Relaxed point defects in Cu6TaNbS8 (P-4m2)

Each is one defect in a periodic cell, named by the atoms that it adds and removes. Nearby atoms may have rearranged, and its site needn't be the most stable one. Unless it was free, the lattice is the bulk crystal's, which may come from another functional.

Ta in place of one S atom (Cu18Nb3S23Ta4, charge +3, atomic moments summing to 1.4 μB), loosely relaxed in r2SCAN:
48
Lattice="0 -7.7628 -5.4895 7.7628 0 -5.4895 7.7628 -7.7628 5.4895" pbc="T T T"
S 6.004 -7.732 -9.563
Nb 7.906 -7.662 -8.307
Cu 5.753 -5.906 -8.201
S 11.445 -9.714 -7.05
S 7.861 -9.546 -7.02
S 3.842 -5.92 -6.75
S 7.549 -5.873 -6.778
Cu 11.471 -11.682 -5.452
Cu 7.64 -7.802 -5.545
Cu 4.034 -3.941 -5.46
Cu 0.985 -7.928 -5.381
S 5.634 -7.783 -4.187
Ta 3.19 -6.569 -4.182
S 2.099 -4.229 -4.199
S 9.719 -3.818 -4.212
S 9.496 -7.852 -4.075
S 5.87 -3.791 -4.084
S 9.649 -11.735 -3.993
S 13.38 -11.712 -4.041
Cu 2.25 -9.243 -3.539
Cu 5.846 -5.786 -2.94
Nb 7.593 -7.842 -2.762
Cu 9.553 -5.908 -2.776
Ta 3.972 -3.884 -2.774
Cu 5.937 -1.853 -2.768
Cu 9.628 -13.707 -2.697
Ta 11.529 -11.745 -2.678
Cu 5.679 -9.785 -2.728
Cu 9.576 -9.766 -2.691
Cu 13.506 -9.802 -2.677
Ta 11.492 -3.92 -2.742
Cu 2.015 -1.846 -2.606
Cu 1.663 -5.343 -2.227
S 3.819 -6.048 -1.785
S 7.622 -5.934 -1.452
S 3.969 -1.962 -1.491
S 11.561 -9.856 -1.362
S 7.61 -9.69 -1.389
S 11.442 -5.776 -1.38
S 0.118 -1.993 -1.326
S 7.866 -13.831 -1.202
Cu 7.62 -7.82 0.038
Cu 3.896 -3.509 0.095
S 9.559 -7.827 1.409
S 5.786 -7.839 1.545
S 5.686 -3.98 1.494
Nb 7.706 -7.865 2.838
Cu 5.65 -5.943 2.861

Ta in place of one S atom (Cu18Nb3S23Ta4, charge +5), loosely relaxed in r2SCAN:
48
Lattice="0 -7.7628 -5.4895 7.7628 0 -5.4895 7.7628 -7.7628 5.4895" pbc="T T T"
Cu 7.668 -7.833 -10.772
S 5.878 -7.643 -9.389
Cu 9.585 -9.757 -8.325
Nb 7.843 -7.601 -8.084
S 8.028 -5.403 -7.339
S 7.787 -9.623 -6.884
S 7.674 -1.848 -6.724
Cu 11.631 -11.537 -5.567
Cu 4.672 -4.046 -5.574
Cu 7.823 -8.281 -5.152
S 9.798 -11.613 -4.162
S 13.483 -11.363 -4.199
S 1.846 -7.752 -4.102
S 9.645 -4.023 -4.08
S 5.989 -7.726 -3.965
S 9.651 -7.956 -3.845
S 5.961 -3.937 -3.809
Cu 1.684 -5.377 -3.677
Cu 14.052 -13.261 -3.259
Cu 5.501 -9.663 -3.064
Cu 9.537 -13.42 -2.786
Ta 11.674 -11.729 -2.825
Ta 3.842 -4.055 -2.839
Ta 11.541 -3.924 -2.782
Cu 13.589 -9.668 -2.668
Cu 9.73 -9.884 -2.629
Cu 9.668 -5.959 -2.642
Cu 5.841 -1.924 -2.637
Nb 7.773 -7.963 -2.472
Cu 5.936 -5.864 -2.522
Cu 1.899 -1.707 -2.327
S 3.785 -9.733 -1.531
S 3.901 -5.827 -1.464
S 3.839 -2.2 -1.46
S 11.661 -5.76 -1.37
S 11.337 -13.477 -1.23
S 7.77 -13.381 -1.2
S 11.57 -10.007 -1.211
S 7.829 -6.012 -1.235
S 8.109 -9.917 -0.947
Ta 9.593 -11.848 -0.456
Cu 3.758 -4.039 -0.053
Cu 7.853 -7.764 0.261
S 5.668 -3.893 1.343
S 5.889 -7.714 1.554
S 9.631 -7.701 1.687
Cu 5.804 -5.722 2.744
Nb 7.694 -7.675 2.981

Ta in place of one S atom (Cu18Nb3S23Ta4, charge -1, atomic moments summing to 1.5 μB), loosely relaxed in r2SCAN:
48
Lattice="0 -7.7628 -5.4895 7.7628 0 -5.4895 7.7628 -7.7628 5.4895" pbc="T T T"
S 5.936 -7.756 -9.604
Nb 8.024 -7.735 -8.387
Cu 9.78 -9.689 -8.296
Cu 5.843 -5.928 -8.18
S 11.632 -9.821 -6.868
S 7.805 -9.647 -6.92
S 7.77 -5.86 -6.885
S 3.856 -5.813 -6.835
Cu 7.696 -7.768 -5.571
Cu 11.678 -11.716 -5.462
Cu 0.147 -7.754 -5.533
Cu 3.912 -3.875 -5.459
Ta 2.484 -7.698 -4.395
S 9.783 -11.678 -4.071
S 5.778 -7.766 -4.115
S 9.615 -7.792 -4.125
S 9.783 -3.925 -4.072
S 5.788 -3.822 -4.057
S 13.53 -11.729 -4.042
S 2.052 -3.818 -4.045
Cu 9.684 -13.616 -2.752
Cu 9.715 -9.702 -2.774
Cu 13.595 -9.744 -2.789
Nb 7.719 -7.781 -2.805
Cu 9.708 -5.885 -2.765
Cu 5.814 -5.794 -2.79
Ta 11.65 -11.701 -2.715
Cu 5.773 -9.715 -2.737
Cu 2 -5.766 -2.733
Ta 11.637 -3.938 -2.714
Ta 3.923 -3.777 -2.702
Cu 5.882 -1.828 -2.707
S 7.752 -9.666 -1.454
S 7.754 -5.895 -1.457
S 7.749 -13.656 -1.443
S 11.654 -9.782 -1.436
S 11.651 -5.837 -1.401
S 3.918 -5.685 -1.407
S 3.869 -1.9 -1.339
Cu 7.754 -7.779 -0.059
Cu 3.902 -3.829 0.027
S 5.844 -7.796 1.347
S 9.641 -7.759 1.36
S 5.766 -3.901 1.439
Nb 7.732 -7.776 2.695
Cu 5.808 -5.872 2.713
Cu 9.718 -9.644 2.751
S 7.765 -9.647 4.051

Ta in place of one S atom (Cu18Nb3S23Ta4, charge -3), relaxed in r2SCAN:
48
Lattice="0 -7.7628 -5.4895 7.7628 0 -5.4895 7.7628 -7.7628 5.4895" pbc="T T T"
S 5.957 -7.713 -9.617
Nb 8.1 -7.735 -8.425
Cu 9.789 -9.736 -8.25
Cu 5.911 -5.886 -8.176
S 7.812 -9.646 -6.901
S 7.847 -5.832 -6.903
S 11.636 -9.861 -6.818
S 3.885 -5.811 -6.823
Cu 0.174 -7.772 -5.568
Cu 7.705 -7.736 -5.6
Cu 11.672 -11.76 -5.449
Cu 3.922 -3.857 -5.448
Ta 2.451 -7.788 -4.374
S 9.773 -11.731 -4.063
S 9.613 -7.84 -4.131
S 5.69 -7.727 -4.113
S 5.754 -11.653 -4.043
S 13.525 -11.71 -4.045
S 9.759 -3.981 -4.048
S 2.067 -3.816 -4.037
S 5.79 -3.792 -4.039
Cu 9.662 -9.751 -2.779
Cu 5.692 -9.666 -2.786
Cu 13.573 -9.74 -2.794
Nb 7.676 -7.787 -2.841
Cu 9.718 -5.946 -2.793
Cu 2.119 -5.813 -2.794
Cu 5.824 -5.75 -2.752
Cu 9.699 -13.65 -2.708
Ta 11.649 -11.713 -2.707
Ta 11.623 -3.955 -2.712
Ta 3.929 -3.719 -2.669
Cu 5.906 -1.768 -2.704
S 7.694 -9.685 -1.462
S 7.781 -5.904 -1.458
S 7.742 -13.659 -1.45
S 11.623 -9.781 -1.446
S 11.648 -5.867 -1.39
S 3.94 -5.627 -1.363
S 3.835 -1.829 -1.285
Cu 7.744 -7.799 -0.08
Cu 3.889 -3.747 0.051
S 5.82 -7.789 1.321
S 9.64 -7.749 1.335
Cu 9.744 -9.609 2.727
Nb 7.728 -7.789 2.68
Cu 5.799 -5.876 2.704
S 7.738 -9.674 4.017

Ta in place of one S atom (Cu18Nb3S23Ta4, charge +2, atomic moments summing to 0.7 μB), loosely relaxed in r2SCAN:
48
Lattice="0 -7.7628 -5.4895 7.7628 0 -5.4895 7.7628 -7.7628 5.4895" pbc="T T T"
S 6.061 -7.709 -9.594
Nb 7.954 -7.578 -8.293
Cu 5.737 -5.927 -8.181
S 7.933 -9.521 -7.059
S 11.476 -9.74 -7.025
S 3.802 -5.91 -6.761
S 7.508 -5.836 -6.717
Cu 11.483 -11.663 -5.462
Cu 7.613 -7.808 -5.545
Cu 3.996 -3.937 -5.464
Cu 0.928 -7.972 -5.396
S 5.64 -7.81 -4.16
S 2.078 -4.223 -4.17
S 9.736 -3.841 -4.209
S 9.498 -7.85 -4.081
Ta 3.059 -6.553 -4.12
S 5.87 -3.824 -4.111
S 9.653 -11.718 -4.013
S 13.385 -11.725 -4.037
Cu 2.177 -9.298 -3.504
Cu 5.819 -5.815 -2.924
Nb 7.599 -7.847 -2.765
Cu 9.557 -5.904 -2.783
Ta 3.985 -3.885 -2.79
Cu 6.008 -1.866 -2.827
Cu 9.608 -13.685 -2.715
Ta 11.528 -11.75 -2.686
Cu 5.695 -9.791 -2.726
Cu 9.582 -9.767 -2.698
Cu 13.51 -9.809 -2.684
Ta 11.511 -3.93 -2.742
Cu 2.058 -1.781 -2.545
Cu 1.623 -5.369 -2.231
S 3.776 -6.029 -1.778
S 7.616 -5.937 -1.454
S 4.04 -1.958 -1.503
S 11.559 -9.86 -1.368
S 7.626 -9.694 -1.383
S 11.455 -5.786 -1.378
S 0.111 -2.004 -1.347
S 7.84 -13.822 -1.233
Cu 7.63 -7.816 0.036
Cu 3.913 -3.491 0.096
S 9.568 -7.818 1.411
S 5.784 -7.842 1.533
S 5.703 -3.985 1.494
Nb 7.706 -7.868 2.825
Cu 5.68 -5.943 2.877

Ta in place of one S atom (Cu18Nb3S23Ta4, charge +4, atomic moments summing to 0.7 μB), loosely relaxed in r2SCAN:
48
Lattice="0 -7.7628 -5.4895 7.7628 0 -5.4895 7.7628 -7.7628 5.4895" pbc="T T T"
Cu 7.672 -7.843 -10.781
S 5.874 -7.655 -9.409
Cu 9.585 -9.751 -8.321
Nb 7.835 -7.601 -8.097
S 8.004 -5.421 -7.308
S 11.539 -9.737 -7.007
S 7.782 -9.609 -6.872
S 7.682 -1.852 -6.743
Cu 4.673 -4.06 -5.568
Cu 11.62 -11.546 -5.544
Cu 7.836 -8.226 -5.164
S 13.466 -11.367 -4.177
S 9.786 -11.624 -4.146
S 1.845 -7.741 -4.102
S 9.649 -4.02 -4.079
S 5.981 -7.73 -3.969
S 9.663 -7.935 -3.851
S 5.973 -3.934 -3.812
Cu 1.685 -5.349 -3.636
Cu 14.044 -13.274 -3.253
Cu 5.497 -9.659 -3.042
Cu 9.567 -13.461 -2.78
Ta 11.649 -11.73 -2.788
Ta 3.86 -4.051 -2.841
Ta 11.54 -3.925 -2.771
Cu 13.573 -9.65 -2.658
Cu 9.743 -9.86 -2.639
Cu 9.672 -5.952 -2.636
Cu 5.842 -1.914 -2.631
Nb 7.776 -7.957 -2.488
Cu 5.936 -5.864 -2.528
Cu 1.903 -1.719 -2.364
S 3.9 -5.822 -1.466
S 3.839 -2.195 -1.469
S 11.657 -5.758 -1.356
S 11.363 -13.513 -1.215
S 7.776 -13.405 -1.232
S 11.566 -9.997 -1.173
S 7.825 -6.019 -1.233
S 8.07 -9.908 -1.011
Ta 9.65 -11.838 -0.498
Cu 3.769 -4.028 -0.051
Cu 7.837 -7.793 0.241
S 5.666 -3.891 1.356
S 5.879 -7.71 1.55
S 9.629 -7.718 1.656
Cu 5.805 -5.725 2.762
Nb 7.698 -7.679 2.963

Ta in place of one S atom (Cu18Nb3S23Ta4, charge -2, atomic moments summing to 0.7 μB), loosely relaxed in r2SCAN:
48
Lattice="0 -7.7628 -5.4895 7.7628 0 -5.4895 7.7628 -7.7628 5.4895" pbc="T T T"
S 5.919 -7.738 -9.614
Nb 8.059 -7.73 -8.414
Cu 9.757 -9.735 -8.268
Cu 5.868 -5.915 -8.169
S 7.799 -9.656 -6.903
S 7.808 -5.832 -6.887
S 11.624 -9.847 -6.846
S 3.867 -5.81 -6.833
Cu 7.694 -7.751 -5.583
Cu 11.684 -11.746 -5.457
Cu 3.918 -3.874 -5.458
Ta 2.406 -7.728 -4.361
S 9.785 -11.698 -4.071
S 5.765 -7.76 -4.1
S 9.617 -7.804 -4.134
S 9.777 -3.947 -4.064
S 5.795 -3.818 -4.059
S 5.762 -11.653 -4.044
S 13.533 -11.728 -4.041
S 2.063 -3.811 -4.043
Cu 9.708 -9.716 -2.787
Cu 13.583 -9.742 -2.801
Nb 7.716 -7.783 -2.816
Cu 9.719 -5.907 -2.775
Cu 5.821 -5.782 -2.78
Cu 9.69 -13.628 -2.739
Ta 11.654 -11.708 -2.714
Cu 5.755 -9.705 -2.728
Cu 2.046 -5.761 -2.74
Ta 11.632 -3.949 -2.709
Ta 3.935 -3.75 -2.692
Cu 5.895 -1.811 -2.719
S 7.75 -9.667 -1.453
S 7.767 -5.894 -1.462
S 7.746 -13.662 -1.449
S 11.646 -9.782 -1.442
S 11.661 -5.858 -1.401
S 3.936 -5.647 -1.383
S 3.864 -1.869 -1.334
Cu 7.755 -7.774 -0.067
Cu 0.107 -0.013 -0.072
Cu 3.895 -3.785 0.04
S 5.834 -7.788 1.333
S 9.641 -7.759 1.354
Cu 9.715 -9.638 2.748
Nb 7.725 -7.781 2.684
Cu 5.816 -5.866 2.706
S 7.75 -9.659 4.03

Nb in place of one S atom (Cu18Nb4S23Ta3, charge +1, atomic moments summing to 1.6 μB), loosely relaxed in r2SCAN:
48
Lattice="0 -7.7628 -5.4895 7.7628 0 -5.4895 7.7628 -7.7628 5.4895" pbc="T T T"
S 5.97 -7.734 -9.554
Cu 9.732 -9.681 -8.209
Nb 7.873 -7.619 -8.224
Cu 5.791 -5.84 -8.177
S 11.658 -9.764 -6.86
S 7.819 -9.552 -6.931
S 3.832 -5.922 -6.863
S 7.593 -5.81 -6.743
Cu 7.718 -7.759 -5.475
Cu 11.64 -11.654 -5.396
Nb 2.05 -5.444 -5.099
S 1.983 -7.811 -4.208
S 5.765 -11.624 -4.094
S 5.864 -7.748 -4.053
S 9.644 -7.73 -4.111
S 5.88 -3.904 -4.058
S 9.787 -3.846 -4.086
S 9.786 -11.676 -3.979
S 13.435 -11.653 -3.923
Ta 3.874 -4.01 -2.945
Cu 9.697 -9.66 -2.801
Cu 9.726 -5.802 -2.754
Cu 5.92 -1.954 -2.796
Cu 9.749 -13.672 -2.731
Ta 3.898 -11.62 -2.738
Cu 5.838 -9.686 -2.733
Cu 13.545 -9.669 -2.729
Nb 7.769 -7.737 -2.741
Cu 5.907 -5.75 -2.662
Cu 1.444 -5.029 -2.597
Ta 11.583 -11.62 -2.526
S 3.825 -2.101 -1.619
S 11.583 -9.521 -1.481
S 7.773 -9.645 -1.411
S 7.818 -5.856 -1.379
S 3.92 -5.757 -1.444
S 11.673 -5.747 -1.402
S 7.818 -13.634 -1.345
Cu 3.882 -3.888 -0.092
Cu 7.763 -7.758 -0.005
Cu 0.083 -0.06 -0.009
Cu 10.82 -10.794 0.204
S 9.625 -7.851 1.381
S 5.87 -7.756 1.401
Cu 9.613 -9.947 2.523
Nb 7.755 -7.787 2.732
Cu 5.781 -5.828 2.664
S 7.765 -9.705 4.021

Nb in place of one S atom (Cu18Nb4S23Ta3, charge +3, atomic moments summing to 1.7 μB), loosely relaxed in r2SCAN:
48
Lattice="0 -7.7628 -5.4895 7.7628 0 -5.4895 7.7628 -7.7628 5.4895" pbc="T T T"
S 5.687 -7.718 -9.403
Nb 7.823 -7.715 -8.448
Cu 9.743 -9.94 -8.054
Cu 5.803 -5.84 -8.107
S 7.843 -9.543 -7.031
S 7.8 -5.919 -6.978
S 11.696 -9.811 -6.847
S 3.826 -5.835 -6.717
Nb 1.979 -7.656 -5.853
Cu 7.836 -7.755 -5.586
Cu 11.672 -11.717 -5.419
Cu 3.901 -3.776 -5.387
S 5.89 -7.758 -4.157
S 9.693 -7.812 -4.122
S 9.781 -11.73 -4.046
S 13.5 -11.665 -3.959
S 9.841 -3.925 -4.035
S 5.812 -3.843 -4.036
S 2.063 -3.718 -3.945
Cu 13.275 -9.604 -2.958
Cu 9.747 -13.69 -2.821
Cu 5.84 -9.711 -2.787
Cu 9.684 -9.745 -2.777
Nb 7.779 -7.779 -2.808
Cu 5.842 -5.833 -2.78
Ta 3.972 -11.703 -2.687
Cu 9.774 -5.894 -2.745
Cu 5.873 -1.879 -2.702
Cu 2.164 -1.754 -2.677
Ta 11.602 -11.694 -2.641
Ta 3.98 -3.81 -2.645
Cu 1.943 -5.527 -2.532
S 7.756 -9.669 -1.451
S 7.796 -5.895 -1.452
S 11.582 -9.749 -1.399
S 11.696 -5.842 -1.358
S 3.921 -5.748 -1.396
S 7.966 -13.74 -1.303
S 3.987 -1.903 -1.245
S 0.388 -1.739 -1.097
Cu 7.774 -7.783 -0.064
Cu 14.778 -7.711 -0.14
Cu 3.961 -3.929 0.073
S 9.666 -7.771 1.293
S 5.924 -7.765 1.37
S 5.85 -3.962 1.451
Nb 7.825 -7.841 2.694
Cu 5.767 -5.956 2.708

Nb in place of one S atom (Cu18Nb4S23Ta3, charge +5), loosely relaxed in r2SCAN:
48
Lattice="0 -7.7628 -5.4895 7.7628 0 -5.4895 7.7628 -7.7628 5.4895" pbc="T T T"
Cu 7.787 -7.79 -10.822
S 6.007 -7.767 -9.457
Cu 5.902 -5.847 -8.217
Nb 7.925 -7.788 -8.124
Cu 9.537 -10.063 -7.7
S 3.902 -5.836 -6.883
S 11.639 -9.752 -6.801
Nb 2.251 -7.726 -6.801
S 7.668 -5.922 -6.762
S 7.615 -9.61 -6.732
Cu 11.696 -11.69 -5.486
Cu 3.955 -3.861 -5.455
Cu 7.665 -7.756 -5.389
S 13.541 -11.688 -4.057
S 9.794 -11.533 -4.123
S 2.023 -3.986 -4.056
S 5.826 -7.731 -3.966
S 9.64 -7.728 -4.042
S 5.801 -3.898 -4.009
S 9.689 -3.822 -3.943
Cu 9.495 -13.366 -2.914
Cu 13.494 -9.71 -2.877
Ta 11.647 -11.657 -2.745
Ta 3.899 -11.605 -2.704
Cu 5.833 -9.691 -2.69
Cu 9.745 -9.66 -2.723
Nb 7.774 -7.753 -2.673
Cu 9.707 -5.805 -2.682
Ta 3.92 -3.887 -2.711
Cu 5.876 -1.921 -2.737
Cu 5.847 -5.805 -2.624
Cu 1.808 -5.45 -2.255
S 11.705 -5.791 -1.453
S 11.689 -9.793 -1.402
S 7.801 -9.68 -1.37
S 3.851 -1.923 -1.396
S 7.788 -5.876 -1.297
S 3.861 -5.705 -1.299
S 0.201 -1.794 -1.241
S 8.066 -13.717 -1.141
Cu 7.725 -7.816 0.028
Cu 3.774 -3.828 0.061
S 5.833 -7.881 1.28
S 5.725 -3.85 1.37
S 9.698 -7.735 1.626
Cu 5.469 -5.956 2.299
Cu 9.546 -9.863 2.605
Nb 7.61 -7.707 2.778

Nb in place of one S atom (Cu18Nb4S23Ta3, charge -1, atomic moments summing to 1.7 μB), loosely relaxed in r2SCAN:
48
Lattice="0 -7.7628 -5.4895 7.7628 0 -5.4895 7.7628 -7.7628 5.4895" pbc="T T T"
S 5.924 -7.753 -9.597
Nb 7.994 -7.732 -8.374
Cu 9.772 -9.678 -8.285
Cu 5.834 -5.918 -8.18
S 11.629 -9.81 -6.872
S 7.798 -9.641 -6.919
S 7.764 -5.857 -6.888
Cu 7.694 -7.764 -5.568
Cu 11.674 -11.705 -5.46
Cu 0.121 -7.758 -5.529
Cu 3.898 -3.87 -5.456
Nb 2.526 -7.693 -4.442
S 9.777 -11.669 -4.07
S 5.778 -7.764 -4.115
S 9.615 -7.785 -4.124
S 9.783 -3.905 -4.067
S 5.782 -3.821 -4.063
S 13.526 -11.72 -4.043
S 2.042 -3.828 -4.039
Cu 9.677 -13.612 -2.754
Cu 9.712 -9.694 -2.77
Cu 13.59 -9.741 -2.784
Nb 7.717 -7.776 -2.806
Cu 9.704 -5.875 -2.768
Cu 5.808 -5.79 -2.794
Ta 11.644 -11.692 -2.713
Cu 5.773 -9.714 -2.738
Cu 1.995 -5.768 -2.728
Ta 11.637 -3.933 -2.71
Ta 3.918 -3.777 -2.701
Cu 5.873 -1.831 -2.706
S 7.748 -9.662 -1.454
S 7.749 -5.886 -1.461
S 7.747 -13.664 -1.435
S 11.65 -9.775 -1.43
S 11.647 -5.831 -1.398
S 3.912 -5.685 -1.408
S 11.613 -13.569 -1.347
S 3.869 -1.896 -1.343
Cu 7.752 -7.77 -0.065
Cu 3.901 -3.83 0.028
S 5.84 -7.795 1.344
S 9.639 -7.754 1.357
S 5.764 -3.902 1.44
Cu 9.714 -9.642 2.746
Nb 7.728 -7.775 2.69
Cu 5.805 -5.874 2.715
S 7.767 -9.641 4.054

Nb in place of one S atom (Cu18Nb4S23Ta3, charge -3, atomic moments summing to 1.6 μB), loosely relaxed in r2SCAN:
48
Lattice="0 -7.7628 -5.4895 7.7628 0 -5.4895 7.7628 -7.7628 5.4895" pbc="T T T"
S 5.957 -7.751 -9.605
Nb 8.072 -7.74 -8.418
Cu 9.785 -9.693 -8.255
Cu 5.853 -5.953 -8.147
S 7.808 -9.62 -6.898
S 7.811 -5.857 -6.919
S 11.641 -9.845 -6.823
S 3.837 -5.845 -6.807
Cu 0.191 -7.763 -5.55
Cu 7.634 -7.731 -5.588
Cu 11.683 -11.755 -5.449
Cu 3.904 -3.878 -5.443
Nb 2.677 -7.77 -4.499
S 9.787 -11.693 -4.067
S 9.655 -7.795 -4.109
S 5.594 -7.737 -4.064
S 13.527 -11.738 -4.02
S 9.759 -3.919 -4.034
S 2.045 -3.807 -4.036
S 5.769 -3.785 -4.032
Nb 7.668 -7.77 -2.872
Cu 9.669 -13.623 -2.752
Cu 9.717 -9.706 -2.799
Cu 13.584 -9.744 -2.793
Cu 9.715 -5.899 -2.759
Cu 2.076 -5.803 -2.81
Cu 5.792 -5.749 -2.774
Ta 11.648 -11.731 -2.691
Cu 5.745 -9.707 -2.739
Ta 11.629 -3.934 -2.698
Ta 3.91 -3.723 -2.667
Cu 5.865 -1.767 -2.639
S 7.735 -13.666 -1.463
S 7.742 -9.687 -1.497
S 7.753 -5.87 -1.485
S 11.643 -9.797 -1.439
S 11.656 -5.857 -1.408
S 3.908 -5.637 -1.386
S 3.82 -1.83 -1.291
Cu 7.74 -7.772 -0.092
Cu 3.873 -3.78 0.052
S 5.803 -7.795 1.33
S 9.646 -7.75 1.351
S 5.747 -3.887 1.435
Cu 9.709 -9.627 2.739
Nb 7.715 -7.778 2.661
Cu 5.81 -5.862 2.697
S 7.759 -9.641 4.035

Nb in place of one S atom (Cu18Nb4S23Ta3, charge +2, atomic moments summing to 0.8 μB), loosely relaxed in r2SCAN:
48
Lattice="0 -7.7628 -5.4895 7.7628 0 -5.4895 7.7628 -7.7628 5.4895" pbc="T T T"
Nb 7.73 -7.693 -8.551
Cu 9.771 -10.018 -8.1
Cu 5.738 -5.901 -8.081
S 7.869 -9.572 -7.16
S 7.797 -5.954 -7.043
S 3.755 -5.805 -6.736
Cu 7.847 -7.801 -5.644
Nb 1.596 -6.999 -5.561
Cu 14.376 -14.43 -5.518
Cu 11.712 -11.708 -5.449
S 5.93 -7.86 -4.179
S 9.805 -11.679 -4.111
S 9.694 -7.828 -4.132
S 5.772 -3.96 -4.141
S 9.878 -4.025 -4.077
S 13.522 -11.697 -3.955
S 2.006 -3.777 -3.978
Cu 1.949 -5.826 -2.957
Cu 9.733 -13.622 -2.915
Cu 13.321 -9.654 -2.937
Cu 5.89 -9.79 -2.795
Cu 9.722 -9.738 -2.783
Nb 7.793 -7.827 -2.795
Cu 5.834 -5.925 -2.838
Cu 5.926 -2.026 -2.832
Ta 11.607 -11.684 -2.669
Cu 9.754 -5.924 -2.729
Ta 3.949 -3.933 -2.722
Cu 2.269 -1.702 -2.351
S 7.902 -13.342 -1.482
S 3.866 -5.906 -1.536
S 3.954 -9.854 -1.42
S 11.613 -9.751 -1.412
S 7.8 -9.704 -1.428
S 7.777 -5.96 -1.428
S 11.713 -5.865 -1.329
S 4.192 -2.15 -1.27
S 0.709 -1.422 -0.637
Cu 7.802 -7.85 0.044
Cu 4.004 -4.129 0.014
Cu 11.578 -11.576 0.055
S 5.87 -4.044 1.433
S 9.677 -7.855 1.479
S 6.013 -7.803 1.508
S 13.303 -7.747 1.545
Cu 5.858 -5.946 2.826
Ta 3.99 -4.002 2.764
Nb 7.897 -7.801 2.963

Nb in place of one S atom (Cu18Nb4S23Ta3, charge +4, atomic moments summing to 0.7 μB), loosely relaxed in r2SCAN:
48
Lattice="0 -7.7628 -5.4895 7.7628 0 -5.4895 7.7628 -7.7628 5.4895" pbc="T T T"
Cu 7.796 -7.783 -10.806
S 5.952 -7.759 -9.478
Cu 5.874 -5.833 -8.2
Nb 7.828 -7.777 -8.114
Cu 9.543 -10.064 -7.733
S 3.907 -5.825 -6.871
S 11.64 -9.757 -6.809
Nb 2.214 -7.725 -6.819
S 7.688 -5.894 -6.769
S 7.638 -9.625 -6.739
Cu 11.708 -11.68 -5.474
Cu 7.702 -7.748 -5.386
Cu 3.962 -3.876 -5.446
S 9.797 -11.522 -4.129
S 2.028 -3.979 -4.063
S 13.541 -11.675 -4.031
S 5.848 -7.738 -3.978
S 9.659 -7.727 -4.04
S 5.804 -3.904 -4.003
S 9.707 -3.834 -3.957
Cu 9.474 -13.364 -2.952
Cu 13.486 -9.698 -2.835
Ta 11.639 -11.655 -2.731
Ta 3.901 -11.612 -2.699
Cu 5.837 -9.694 -2.691
Cu 9.748 -9.656 -2.72
Nb 7.784 -7.752 -2.678
Cu 9.712 -5.807 -2.683
Ta 3.918 -3.885 -2.704
Cu 5.865 -1.928 -2.733
Cu 5.841 -5.816 -2.623
Cu 1.823 -5.476 -2.303
S 11.679 -9.793 -1.38
S 7.803 -9.677 -1.37
S 11.698 -5.794 -1.433
S 3.874 -1.932 -1.384
S 7.787 -5.878 -1.299
S 3.861 -5.707 -1.303
S 0.228 -1.786 -1.241
S 8.096 -13.712 -1.139
Cu 7.702 -7.814 0.023
Cu 3.794 -3.832 0.063
S 5.814 -7.899 1.284
S 5.737 -3.872 1.385
S 9.704 -7.728 1.612
Cu 5.441 -5.981 2.306
Cu 9.557 -9.848 2.579
Nb 7.609 -7.7 2.78

Nb in place of one S atom (Cu18Nb4S23Ta3, charge -2, atomic moments summing to 2.4 μB), loosely relaxed in r2SCAN:
48
Lattice="0 -7.7628 -5.4895 7.7628 0 -5.4895 7.7628 -7.7628 5.4895" pbc="T T T"
S 5.937 -7.747 -9.602
Nb 8.057 -7.738 -8.411
Cu 9.79 -9.687 -8.282
Cu 5.857 -5.94 -8.153
S 7.811 -9.643 -6.915
S 7.807 -5.857 -6.9
S 11.638 -9.84 -6.836
S 3.841 -5.814 -6.823
Cu 7.653 -7.757 -5.586
Cu 11.69 -11.735 -5.451
Cu 0.143 -7.752 -5.544
Cu 3.893 -3.87 -5.447
Nb 2.618 -7.733 -4.517
S 9.784 -11.681 -4.069
S 5.727 -7.757 -4.101
S 9.594 -7.791 -4.134
S 9.767 -3.914 -4.05
S 5.773 -3.795 -4.051
S 13.528 -11.739 -4.023
S 2.043 -3.814 -4.032
Cu 9.704 -9.699 -2.779
Cu 13.588 -9.745 -2.79
Nb 7.689 -7.775 -2.823
Cu 9.699 -5.889 -2.773
Cu 2.059 -5.791 -2.784
Cu 5.802 -5.769 -2.793
Cu 9.669 -13.612 -2.749
Ta 11.647 -11.712 -2.702
Cu 5.758 -9.712 -2.728
Ta 11.625 -3.939 -2.7
Ta 3.915 -3.744 -2.682
Cu 5.871 -1.787 -2.668
S 7.741 -9.661 -1.456
S 7.745 -5.889 -1.466
S 7.733 -13.651 -1.448
S 11.642 -9.783 -1.437
S 11.646 -5.856 -1.403
S 3.919 -5.657 -1.397
S 3.839 -1.866 -1.312
Cu 7.749 -7.768 -0.072
Cu 3.882 -3.809 0.043
S 5.829 -7.795 1.333
S 9.631 -7.752 1.354
S 5.75 -3.895 1.443
Cu 9.703 -9.633 2.747
Nb 7.717 -7.771 2.691
Cu 5.805 -5.867 2.705
S 7.754 -9.634 4.055
